Relaxed structures from a DFT study of interstitial N in BN (F-43m)

They can include metastable forms, forms that only their symmetry keeps from distorting, and reference structures, such as a clean host or a free molecule. Many lattices were held, and may come from another functional. Learned potentials proposed many of the starting structures, and made any amorphous part.

A supercell with the defect (108 B and 109 N atoms, net moment 1 μB), relaxed in HSE06:
217
Lattice="0 10.8294 0 -10.8294 0 0 0 0 10.8294" pbc="T T T"
B -3.554 0.02 0.014
B -0.012 0.007 0.006
B -7.441 0.091 0.019
B -1.792 1.82 0.005
B -9.08 1.854 0.003
B -7.222 3.612 0.002
B -3.604 3.615 0.002
B -0.009 3.623 0.002
B -9.03 5.409 0.002
B -5.412 5.412 0.002
B -1.796 5.401 0.002
B -3.554 7.171 0.003
B -0.013 7.204 0.005
B -5.194 8.934 0.019
B -9.08 9.005 0.014
B -1.793 9.018 0.006
N -9.952 0.918 0.914
N -6.337 0.882 0.862
N -2.682 0.914 0.915
N -8.132 2.717 0.905
N -4.512 2.709 0.904
N -0.902 2.718 0.91
N -9.928 4.514 0.908
N -6.317 4.512 0.903
N -2.706 4.511 0.908
N -8.123 6.316 0.904
N -4.502 6.308 0.905
N -0.903 6.306 0.91
N -9.952 8.11 0.915
N -6.297 8.142 0.862
N -2.682 8.107 0.914
N -8.209 9.938 0.944
N -4.425 9.916 0.944
N -0.902 9.927 0.911
B -9.067 0.006 1.834
B -1.794 0.004 1.819
B -7.225 1.803 1.796
B -3.607 1.808 1.807
B -0.008 1.814 1.815
B -9.025 3.615 1.811
B -5.415 3.609 1.805
B -1.807 3.612 1.811
B -10.828 5.412 1.811
B -7.219 5.416 1.805
B -3.609 5.41 1.812
B -9.027 7.217 1.807
B -5.409 7.222 1.796
B -1.797 7.211 1.815
B -7.222 9.042 1.784
B -3.567 9.018 1.834
B -0.011 9.02 1.819
B -5.413 10.812 1.784
N -8.128 0.904 2.709
N -4.516 0.899 2.697
N -0.902 0.908 2.719
N -9.927 2.712 2.713
N -6.319 2.703 2.702
N -2.709 2.71 2.711
N -8.12 4.514 2.71
N -4.514 4.511 2.71
N -0.902 4.512 2.712
N -9.925 6.315 2.711
N -6.315 6.322 2.702
N -2.707 6.313 2.713
N -8.118 8.125 2.697
N -4.506 8.12 2.709
N -0.903 8.117 2.719
N -9.946 9.928 2.726
N -6.317 9.927 2.695
N -2.688 9.926 2.726
B -7.22 0 3.606
B -3.61 0 3.61
B -0.005 0.002 3.621
B -9.023 1.808 3.613
B -5.417 1.801 3.605
B -1.807 1.809 3.613
B -7.219 3.608 3.61
B -3.612 3.61 3.612
B 0.001 3.612 3.613
B -9.022 5.415 3.612
B -5.415 5.417 3.61
B -1.805 5.413 3.613
B -10.827 7.216 3.613
B -7.218 7.224 3.605
B -3.611 7.216 3.613
B -9.024 9.025 3.61
B -5.414 9.024 3.606
B -1.8 9.023 3.621
N -9.924 0.906 4.515
N -6.317 0.9 4.512
N -2.71 0.905 4.51
N -8.119 2.706 4.515
N -4.515 2.706 4.51
N -0.902 2.71 4.512
N -9.925 4.512 4.512
N -6.317 4.512 4.512
N -2.709 4.512 4.512
N -8.119 6.318 4.51
N -4.515 6.318 4.515
N -0.902 6.315 4.512
N -9.924 8.119 4.51
N -6.317 8.125 4.512
N -2.71 8.119 4.515
N -8.12 9.927 4.512
N -4.514 9.927 4.512
N -0.902 9.927 4.512
B -9.024 0 5.415
B -5.414 0 5.419
B -1.8 0.002 5.404
B -10.827 1.809 5.411
B -7.218 1.801 5.42
B -3.611 1.808 5.411
B -9.022 3.61 5.413
B -5.415 3.608 5.415
B -1.805 3.612 5.412
B -7.219 5.417 5.415
B -3.612 5.415 5.413
B 0.001 5.413 5.412
B -9.023 7.216 5.411
B -5.417 7.224 5.42
B -1.807 7.216 5.411
B -7.22 9.024 5.419
B -3.61 9.025 5.415
B -0.005 9.023 5.404
N -8.118 0.899 6.327
N -4.506 0.904 6.315
N -0.903 0.908 6.306
N -9.925 2.71 6.313
N -6.315 2.703 6.322
N -2.707 2.712 6.311
N -8.12 4.511 6.314
N -4.514 4.514 6.314
N -0.902 4.512 6.313
N -9.927 6.313 6.311
N -6.319 6.322 6.322
N -2.709 6.315 6.313
N -8.128 8.12 6.315
N -4.516 8.125 6.327
N -0.902 8.117 6.306
N -9.946 9.926 6.298
N -6.317 9.927 6.329
N -2.688 9.928 6.298
B -3.567 0.006 7.19
B -0.011 0.004 7.206
B -9.027 1.808 7.217
B -5.409 1.803 7.228
B -1.797 1.814 7.209
B -10.828 3.612 7.214
B -7.219 3.609 7.219
B -3.609 3.615 7.213
B -9.025 5.41 7.213
B -5.415 5.416 7.219
B -1.807 5.412 7.214
B -7.225 7.222 7.228
B -3.607 7.217 7.217
B -0.008 7.211 7.21
B -9.068 9.018 7.19
B -5.413 9.042 7.24
B -1.794 9.02 7.206
B -7.222 10.812 7.24
N -9.952 0.915 8.109
N -2.682 0.918 8.111
N -8.123 2.709 8.12
N -4.502 2.717 8.12
N -0.903 2.718 8.114
N -9.928 4.511 8.116
N -6.317 4.512 8.121
N -2.706 4.514 8.116
N -8.132 6.308 8.12
N -4.512 6.316 8.12
N -0.902 6.306 8.114
N -9.952 8.107 8.111
N -2.682 8.11 8.109
N -8.209 9.916 8.08
N -4.425 9.938 8.08
N -0.902 9.927 8.113
N -6.297 0.882 8.163
N -6.337 8.142 8.163
B -9.08 0.02 9.01
B -1.793 0.007 9.018
B -5.194 0.091 9.006
B -7.23 1.81 9.038
B -0.013 1.82 9.019
B -3.554 1.854 9.022
B -9.03 3.615 9.022
B -5.412 3.612 9.022
B -1.796 3.623 9.022
B -7.222 5.412 9.023
B -3.604 5.409 9.022
B -0.009 5.401 9.022
B -9.08 7.171 9.022
B -5.404 7.215 9.038
B -1.792 7.204 9.019
B -7.441 8.934 9.006
B -3.554 9.005 9.01
B -0.012 9.018 9.018
N -0.902 0.912 9.927
N -8.233 0.987 9.926
N -4.401 0.987 9.928
N -9.956 2.737 9.926
N -6.317 2.71 9.927
N -2.678 2.737 9.928
N -8.124 4.512 9.927
N -4.51 4.512 9.927
N -0.902 4.512 9.927
N -9.956 6.288 9.928
N -6.317 6.315 9.927
N -2.678 6.288 9.926
N -8.233 8.037 9.928
N -4.401 8.037 9.926
N -0.902 8.113 9.927
N -9.951 9.927 9.927
N -6.951 9.927 9.927
N -5.684 9.927 9.927
N -2.683 9.927 9.927
B -5.404 1.81 10.816
B -7.23 7.215 10.816
